Relaxed structures from a DFT study of C on Ge's site at the 30° Shockley partial in Ge (Fd-3m)

They can include metastable forms and reference structures, such as a clean host or a free molecule. Learned potentials proposed many of the starting structures, and made any amorphous part.

The defect in the dipole's cell (CGe575), relaxed in r2SCAN:
576
Lattice="21.4749 -19.7064 0.976 20.3655 19.7064 -0.8394 0 0 16.0607" pbc="T T T"
Ge 12.514 9.425 -0.339
Ge 28.774 10.25 -0.282
Ge 17.227 6.146 -0.163
Ge 26.499 6.959 -0.187
Ge 26.475 9.409 -0.198
Ge 14.853 10.24 -0.216
Ge 14.879 12.711 -0.193
Ge 21.952 2.859 -0.055
Ge 17.284 3.687 -0.095
Ge 24.257 3.685 -0.08
Ge 24.194 6.138 -0.135
Ge 19.55 6.958 -0.135
Ge 19.528 9.417 -0.15
Ge 21.848 10.233 -0.146
Ge 21.854 12.692 -0.115
Ge 17.22 13.518 -0.126
Ge 24.169 13.511 -0.143
Ge 24.204 15.968 -0.075
Ge 31.308 3.599 -0.001
Ge 17.277 15.98 -0.047
Ge 19.618 16.808 -0.022
Ge 19.748 -0.418 0.085
Ge 15.201 0.405 0.072
Ge 22.046 0.403 0.06
Ge 12.936 -0.429 0.153
Ge 12.971 -2.901 0.286
Ge 26.895 -2.86 0.265
Ge 29.329 -6.941 0.422
Ge 10.748 -6.302 0.461
Ge 31.662 -6.083 0.525
Ge 10.742 -3.896 0.459
Ge 31.662 -3.584 0.453
Ge 8.412 -7.025 0.583
Ge 6.141 -2.899 0.703
Ge 34.004 -2.769 0.88
Ge 6.201 -0.412 0.879
Ge 3.943 0.426 0.977
Ge 41.291 -0.426 1.11
Ge 39.008 0.42 1.17
Ge 4.224 2.885 1.204
Ge 34.223 -0.283 1.313
Ge 6.596 3.687 1.283
Ge 6.645 6.155 1.369
Ge 34.222 3.669 1.56
Ge 34.512 6.136 1.55
Ge 8.995 6.942 1.579
Ge 11.347 10.274 1.638
Ge 13.713 6.137 1.746
Ge 29.96 7.024 1.668
Ge 29.944 9.458 1.696
Ge 9.599 -0.654 1.794
Ge 11.435 2.81 1.753
C 32.256 3.018 1.762
Ge 13.756 3.671 1.832
Ge 27.674 6.151 1.804
Ge 16.042 6.961 1.828
Ge 16.029 9.426 1.806
Ge 25.317 10.225 1.819
Ge 25.315 12.675 1.845
Ge 18.465 2.863 1.938
Ge 25.419 2.864 1.93
Ge 20.78 3.68 1.942
Ge 27.711 3.696 1.866
Ge 20.717 6.136 1.883
Ge 23.03 6.954 1.872
Ge 23.005 9.408 1.859
Ge 18.36 10.238 1.854
Ge 18.375 12.7 1.886
Ge 20.702 13.517 1.903
Ge 30.161 -0.289 1.984
Ge 25.549 0.408 2.011
Ge 20.75 15.976 1.978
Ge 23.073 16.805 1.958
Ge 16.29 -0.419 2.134
Ge 23.251 -0.421 2.057
Ge 11.749 0.383 2.134
Ge 18.59 0.408 2.091
Ge 18.743 -16.815 2.197
Ge 21.071 -15.984 2.175
Ge 21.133 -13.525 2.249
Ge 21.066 -3.697 2.208
Ge 16.424 -2.875 2.225
Ge 23.38 -2.876 2.211
Ge 32.247 0.988 2.237
Ge 16.474 -12.744 2.311
Ge 23.462 -12.704 2.265
Ge 16.496 -10.277 2.334
Ge 23.484 -10.24 2.296
Ge 18.813 -9.444 2.293
Ge 25.816 -9.419 2.343
Ge 18.803 -6.982 2.28
Ge 25.813 -6.949 2.321
Ge 14.174 -6.164 2.347
Ge 21.118 -6.157 2.267
Ge 14.13 -3.71 2.292
Ge 28.121 -3.63 2.316
Ge 28.147 -6.111 2.401
Ge 9.582 -3.011 2.434
Ge 30.455 -2.743 2.387
Ge 30.493 -10.276 2.509
Ge 11.897 -9.456 2.459
Ge 11.883 -7.019 2.481
Ge 32.843 -6.944 2.566
Ge 7.258 -6.223 2.613
Ge 7.278 -3.783 2.656
Ge 35.187 -6.143 2.771
Ge 7.576 0.373 2.803
Ge 35.224 -3.668 2.853
Ge 37.6 -2.892 2.941
Ge 2.826 -0.428 2.978
Ge 0.541 0.415 3.039
Ge 37.88 -0.435 3.162
Ge 35.621 0.4 3.255
Ge 7.797 2.822 3.272
Ge 35.597 2.88 3.434
Ge 31.263 3.797 3.441
Ge 10.175 6.082 3.623
Ge 31.125 6.226 3.63
Ge 33.428 7.025 3.568
Ge 10.171 3.584 3.686
Ge 12.511 6.94 3.725
Ge 12.515 9.426 3.677
Ge 28.792 10.232 3.736
Ge 28.961 2.894 3.809
Ge 26.512 6.964 3.819
Ge 26.481 9.415 3.815
Ge 14.85 10.25 3.798
Ge 14.868 12.726 3.822
Ge 14.953 2.854 3.885
Ge 17.277 3.68 3.924
Ge 24.261 3.683 3.935
Ge 17.22 6.14 3.854
Ge 24.205 6.138 3.876
Ge 19.544 6.955 3.882
Ge 19.527 9.415 3.865
Ge 21.848 10.233 3.87
Ge 21.86 12.693 3.898
Ge 17.212 13.521 3.896
Ge 24.18 13.512 3.871
Ge 24.224 15.971 3.935
Ge 28.911 0.432 3.962
Ge 21.958 2.861 3.962
Ge 17.26 15.983 3.977
Ge 19.599 16.808 4
Ge 19.798 -0.414 4.088
Ge 26.649 -0.409 4.065
Ge 15.076 0.402 4.122
Ge 22.097 0.407 4.063
Ge 22.204 -16.818 4.172
Ge 17.559 -15.982 4.198
Ge 24.548 -15.988 4.196
Ge 17.597 -3.696 4.232
Ge 24.567 -3.693 4.241
Ge 19.899 -2.87 4.204
Ge 12.768 -0.455 4.232
Ge 17.654 -13.529 4.294
Ge 24.615 -13.526 4.275
Ge 19.973 -12.707 4.264
Ge 26.956 -12.714 4.341
Ge 19.986 -10.248 4.295
Ge 22.309 -9.428 4.298
Ge 15.347 -6.973 4.341
Ge 22.294 -6.969 4.283
Ge 17.652 -6.15 4.288
Ge 24.617 -6.151 4.311
Ge 12.972 -2.903 4.309
Ge 26.883 -2.854 4.279
Ge 13.069 -10.255 4.435
Ge 26.986 -10.242 4.365
Ge 15.367 -9.423 4.351
Ge 29.337 -6.941 4.434
Ge 29.325 -9.427 4.485
Ge 10.701 -6.173 4.487
Ge 31.674 -6.087 4.531
Ge 10.684 -3.71 4.492
Ge 31.695 -3.59 4.463
Ge 8.409 -7.026 4.604
Ge 6.185 -2.93 4.71
Ge 6.397 -0.462 4.825
Ge 32.32 0.705 4.846
Ge 34.074 -2.85 4.876
Ge 4.095 0.405 4.941
Ge 34.422 -0.415 5.224
Ge 41.213 -0.425 5.169
Ge 38.922 0.413 5.238
Ge 4.246 2.875 5.207
Ge 6.609 3.678 5.277
Ge 6.654 6.149 5.372
Ge 32.298 3.03 5.546
Ge 34.591 3.788 5.501
Ge 34.591 6.222 5.55
Ge 9 6.94 5.588
Ge 29.981 6.953 5.703
Ge 29.961 9.407 5.716
Ge 11.344 10.275 5.654
Ge 11.403 2.793 5.785
Ge 27.772 3.702 5.834
Ge 13.702 6.125 5.766
Ge 27.674 6.149 5.819
Ge 16.035 6.953 5.843
Ge 16.026 9.421 5.817
Ge 25.317 10.22 5.835
Ge 30.286 -0.336 5.878
Ge 25.462 2.868 5.93
Ge 13.739 3.653 5.854
Ge 20.721 6.137 5.895
Ge 23.034 6.952 5.883
Ge 23.005 9.406 5.873
Ge 18.36 10.232 5.869
Ge 18.378 12.694 5.897
Ge 25.31 12.669 5.867
Ge 20.706 13.515 5.914
Ge 18.469 2.864 5.952
Ge 20.782 3.681 5.957
Ge 20.757 15.975 5.984
Ge 23.084 16.806 5.963
Ge 16.327 -0.422 6.099
Ge 23.237 -0.415 6.104
Ge 18.617 0.409 6.073
Ge 25.531 0.414 6.073
Ge 18.698 -16.817 6.198
Ge 21.039 -15.987 6.183
Ge 21.072 -3.689 6.224
Ge 16.428 -2.878 6.231
Ge 23.384 -2.869 6.227
Ge 21.121 -13.528 6.265
Ge 16.529 -12.678 6.319
Ge 23.451 -12.704 6.281
Ge 16.528 -10.23 6.348
Ge 23.478 -10.241 6.31
Ge 18.838 -9.416 6.31
Ge 18.814 -6.962 6.299
Ge 25.81 -6.955 6.334
Ge 21.127 -6.145 6.285
Ge 14.136 -3.716 6.313
Ge 28.113 -3.648 6.322
Ge 11.574 0.356 6.257
Ge 11.899 -9.467 6.446
Ge 25.811 -9.423 6.359
Ge 11.886 -7.03 6.444
Ge 14.179 -6.171 6.354
Ge 28.143 -6.124 6.41
Ge 30.448 -2.777 6.381
Ge 30.492 -10.278 6.522
Ge 32.836 -6.944 6.586
Ge 7.25 -6.23 6.636
Ge 9.549 -3.001 6.584
Ge 7.255 -3.792 6.707
Ge 35.181 -6.155 6.805
Ge 35.222 -3.685 6.903
Ge 2.891 -0.425 6.934
Ge 7.389 0.409 6.928
Ge 37.581 -2.886 6.973
Ge 0.602 0.415 7.005
Ge 37.72 -0.416 7.232
Ge 9.528 -0.648 7.258
Ge 35.413 0.451 7.341
Ge 7.756 2.844 7.307
Ge 35.646 2.915 7.493
Ge 10.164 6.085 7.643
Ge 33.437 7.015 7.585
Ge 10.149 3.59 7.708
Ge 31.164 3.712 7.681
Ge 31.146 6.164 7.7
Ge 12.504 6.94 7.741
Ge 12.513 9.425 7.691
Ge 28.789 10.219 7.737
Ge 26.507 6.954 7.836
Ge 26.481 9.403 7.829
Ge 14.853 10.237 7.813
Ge 14.879 12.706 7.837
Ge 29.095 0.451 7.927
Ge 14.97 2.854 7.898
Ge 28.883 2.897 7.87
Ge 17.287 3.688 7.939
Ge 24.28 3.682 7.937
Ge 17.228 6.148 7.868
Ge 24.201 6.135 7.891
Ge 19.552 6.958 7.897
Ge 19.529 9.417 7.882
Ge 21.85 10.231 7.886
Ge 21.854 12.691 7.916
Ge 17.219 13.517 7.905
Ge 24.17 13.509 7.889
Ge 21.968 2.86 7.97
Ge 17.278 15.978 7.984
Ge 24.203 15.967 7.956
Ge 19.617 16.807 8.008
Ge 19.754 -0.415 8.114
Ge 26.783 -0.407 8.051
Ge 15.201 0.404 8.103
Ge 22.054 0.405 8.089
Ge 22.207 -16.818 8.171
Ge 24.553 -15.992 8.194
Ge 17.59 -3.692 8.249
Ge 19.894 -2.87 8.219
Ge 12.935 -0.431 8.184
Ge 17.602 -15.984 8.252
Ge 17.654 -13.524 8.314
Ge 24.618 -13.53 8.282
Ge 19.974 -12.704 8.284
Ge 26.96 -12.724 8.349
Ge 19.993 -10.244 8.313
Ge 22.313 -9.425 8.316
Ge 22.301 -6.964 8.298
Ge 17.643 -6.148 8.305
Ge 24.624 -6.147 8.325
Ge 24.574 -3.686 8.254
Ge 12.971 -2.903 8.317
Ge 26.897 -2.859 8.292
Ge 26.984 -10.251 8.377
Ge 15.363 -9.426 8.368
Ge 15.336 -6.976 8.361
Ge 13.054 -10.246 8.451
Ge 29.322 -9.431 8.499
Ge 29.328 -6.945 8.451
Ge 10.75 -6.306 8.492
Ge 10.742 -3.898 8.491
Ge 31.667 -3.586 8.484
Ge 8.42 -7.048 8.608
Ge 31.662 -6.085 8.551
Ge 6.141 -2.903 8.736
Ge 34.037 -2.83 8.908
Ge 6.2 -0.415 8.91
Ge 3.942 0.424 9.005
Ge 41.282 -0.426 9.137
Ge 38.995 0.416 9.196
Ge 4.213 2.885 9.233
Ge 6.588 3.686 9.313
Ge 34.254 -0.382 9.375
Ge 6.641 6.154 9.399
Ge 34.558 3.771 9.544
Ge 34.584 6.209 9.578
Ge 8.992 6.94 9.609
Ge 29.967 6.997 9.714
Ge 29.951 9.437 9.732
Ge 11.344 10.272 9.668
Ge 9.598 -0.655 9.825
Ge 11.434 2.81 9.784
Ge 32.257 3.006 9.775
Ge 13.712 6.138 9.777
Ge 27.674 6.151 9.837
Ge 16.028 9.427 9.838
Ge 25.324 10.218 9.849
Ge 13.755 3.671 9.862
Ge 27.729 3.7 9.894
Ge 20.724 6.135 9.914
Ge 23.039 6.949 9.903
Ge 16.042 6.962 9.859
Ge 23.011 9.404 9.889
Ge 18.36 10.237 9.885
Ge 18.374 12.699 9.917
Ge 25.318 12.669 9.875
Ge 20.701 13.517 9.933
Ge 30.097 -0.389 10.039
Ge 25.564 0.41 10.04
Ge 18.478 2.864 9.969
Ge 25.436 2.865 9.958
Ge 20.799 3.679 9.974
Ge 20.749 15.976 10.009
Ge 23.072 16.805 9.988
Ge 23.263 -0.417 10.085
Ge 18.593 0.409 10.12
Ge 18.754 -16.818 10.228
Ge 21.076 -15.987 10.205
Ge 21.072 -3.689 10.237
Ge 23.386 -2.871 10.24
Ge 16.292 -0.419 10.163
Ge 11.748 0.382 10.164
Ge 21.131 -13.528 10.28
Ge 16.524 -12.686 10.341
Ge 23.458 -12.71 10.295
Ge 23.478 -10.248 10.326
Ge 18.837 -9.419 10.324
Ge 18.815 -6.964 10.309
Ge 21.128 -6.146 10.297
Ge 14.132 -3.711 10.323
Ge 28.088 -3.679 10.344
Ge 16.425 -2.875 10.255
Ge 16.526 -10.236 10.365
Ge 25.808 -9.433 10.373
Ge 25.799 -6.968 10.351
Ge 14.175 -6.165 10.378
Ge 28.127 -6.145 10.431
Ge 30.407 -2.816 10.42
Ge 32.242 0.649 10.403
Ge 30.49 -10.278 10.539
Ge 11.9 -9.463 10.491
Ge 11.885 -7.024 10.513
Ge 9.582 -3.013 10.464
Ge 32.84 -6.947 10.596
Ge 7.265 -6.241 10.642
Ge 7.281 -3.796 10.685
Ge 35.19 -6.164 10.809
Ge 7.575 0.373 10.833
Ge 35.236 -3.698 10.895
Ge 37.604 -2.897 10.976
Ge 2.825 -0.428 11.006
Ge 0.539 0.415 11.066
Ge 37.888 -0.439 11.201
Ge 35.632 0.399 11.298
Ge 7.794 2.823 11.301
Ge 35.689 2.883 11.495
Ge 33.43 7.008 11.608
Ge 10.168 3.585 11.715
Ge 10.174 6.083 11.654
Ge 31.1 6.271 11.74
Ge 12.513 9.427 11.708
Ge 31.113 3.864 11.805
Ge 12.51 6.941 11.755
Ge 26.486 9.41 11.85
Ge 14.85 10.248 11.834
Ge 28.803 10.21 11.78
Ge 14.955 2.854 11.913
Ge 28.882 2.885 11.906
Ge 17.222 6.14 11.883
Ge 24.212 6.135 11.911
Ge 19.547 6.955 11.911
Ge 26.519 6.96 11.858
Ge 19.528 9.414 11.894
Ge 21.85 10.232 11.898
Ge 14.868 12.724 11.864
Ge 21.861 12.692 11.927
Ge 17.212 13.52 11.928
Ge 24.181 13.51 11.899
Ge 28.907 0.415 12.02
Ge 21.979 2.862 11.999
Ge 17.281 3.679 11.952
Ge 24.292 3.68 11.979
Ge 17.261 15.981 12.012
Ge 24.225 15.97 11.964
Ge 19.6 16.809 12.032
Ge 19.801 -0.412 12.117
Ge 26.643 -0.417 12.104
Ge 22.102 0.407 12.092
Ge 22.195 -16.819 12.213
Ge 24.541 -15.99 12.232
Ge 19.902 -2.869 12.234
Ge 15.077 0.401 12.151
Ge 17.623 -15.981 12.264
Ge 17.665 -13.524 12.329
Ge 24.611 -13.528 12.307
Ge 19.98 -12.704 12.299
Ge 19.991 -10.245 12.328
Ge 22.311 -9.428 12.331
Ge 22.292 -6.969 12.315
Ge 24.614 -6.155 12.342
Ge 17.653 -6.149 12.319
Ge 17.598 -3.695 12.263
Ge 24.561 -3.697 12.273
Ge 12.972 -2.905 12.34
Ge 26.875 -2.865 12.31
Ge 12.768 -0.456 12.263
Ge 26.953 -12.717 12.372
Ge 26.982 -10.246 12.396
Ge 15.368 -9.423 12.383
Ge 15.347 -6.973 12.374
Ge 13.07 -10.268 12.467
Ge 29.322 -9.432 12.517
Ge 29.332 -6.948 12.466
Ge 10.702 -6.177 12.517
Ge 10.684 -3.713 12.523
Ge 31.684 -3.599 12.496
Ge 8.415 -7.041 12.639
Ge 31.671 -6.093 12.564
Ge 6.186 -2.933 12.736
Ge 34.073 -2.859 12.9
Ge 6.397 -0.463 12.853
Ge 4.095 0.405 12.97
Ge 32.315 0.644 12.975
Ge 41.224 -0.425 13.2
Ge 4.247 2.875 13.238
Ge 34.447 -0.431 13.277
Ge 38.938 0.414 13.271
Ge 6.61 3.679 13.308
Ge 6.654 6.15 13.404
Ge 34.574 3.768 13.527
Ge 34.585 6.206 13.592
Ge 9 6.941 13.62
Ge 11.345 10.276 13.686
Ge 11.403 2.793 13.813
Ge 32.295 2.969 13.768
Ge 13.702 6.125 13.796
Ge 29.98 6.96 13.809
Ge 16.027 9.419 13.85
Ge 29.959 9.413 13.79
Ge 30.263 -0.369 13.948
Ge 13.74 3.653 13.881
Ge 27.779 3.702 13.942
Ge 20.721 6.137 13.925
Ge 27.675 6.15 13.868
Ge 16.035 6.952 13.874
Ge 23.034 6.952 13.913
Ge 23.005 9.406 13.902
Ge 18.36 10.231 13.898
Ge 25.316 10.22 13.865
Ge 18.38 12.693 13.927
Ge 25.31 12.67 13.896
Ge 20.707 13.515 13.943
Ge 18.47 2.863 13.98
Ge 25.467 2.868 14.006
Ge 20.783 3.681 13.985
Ge 20.759 15.975 14.015
Ge 23.085 16.806 13.993
Ge 16.327 -0.422 14.129
Ge 23.229 -0.417 14.136
Ge 18.618 0.408 14.101
Ge 25.52 0.411 14.109
Ge 21.043 -15.987 14.242
Ge 18.703 -16.817 14.276
Ge 21.121 -13.529 14.302
Ge 23.45 -12.706 14.316
Ge 23.476 -10.244 14.344
Ge 18.835 -9.42 14.341
Ge 18.812 -6.965 14.33
Ge 21.125 -6.148 14.317
Ge 14.136 -3.717 14.344
Ge 21.07 -3.691 14.257
Ge 16.428 -2.878 14.262
Ge 23.382 -2.872 14.261
Ge 11.574 0.357 14.287
Ge 16.523 -12.687 14.351
Ge 16.524 -10.237 14.38
Ge 25.808 -9.428 14.392
Ge 25.804 -6.961 14.366
Ge 14.179 -6.171 14.387
Ge 28.136 -6.134 14.442
Ge 28.1 -3.663 14.354
Ge 30.431 -2.802 14.418
Ge 11.898 -9.468 14.478
Ge 11.887 -7.031 14.475
Ge 30.493 -10.277 14.555
Ge 32.836 -6.941 14.62
Ge 9.549 -3 14.613
Ge 7.249 -6.227 14.663
Ge 7.254 -3.79 14.734
Ge 35.177 -6.14 14.844
Ge 35.21 -3.661 14.946
Ge 37.579 -2.882 15.004
Ge 2.896 -0.426 14.965
Ge 0.61 0.416 15.038
Ge 7.389 0.41 14.957
Ge 9.528 -0.648 15.288
Ge 37.75 -0.415 15.264
Ge 7.76 2.844 15.336
Ge 35.454 0.452 15.364
Ge 35.543 2.915 15.573
Ge 33.427 7.015 15.622
Ge 10.152 3.591 15.738
Ge 10.166 6.086 15.673
Ge 31.172 6.093 15.79
Ge 12.505 6.94 15.772
Ge 14.968 2.854 15.926
Ge 29.063 0.442 15.967
Ge 28.95 2.887 15.97
Ge 26.76 -0.413 16.084
Ge 22.221 -16.818 16.213
Ge 24.563 -15.99 16.231
Ge 17.536 -15.987 16.318
Ge 24.621 -13.528 16.314
Ge 19.965 -12.71 16.319
Ge 19.986 -10.25 16.345
Ge 22.309 -9.428 16.348
Ge 22.298 -6.968 16.331
Ge 17.639 -6.152 16.336
Ge 17.588 -3.695 16.28
Ge 24.572 -3.689 16.288
Ge 19.89 -2.873 16.251
Ge 17.642 -13.533 16.35
Ge 26.963 -12.722 16.382
Ge 26.986 -10.248 16.409
Ge 15.359 -9.432 16.399
Ge 15.335 -6.981 16.393
Ge 24.622 -6.148 16.357
Ge 13.05 -10.246 16.483
Ge 29.323 -9.428 16.532
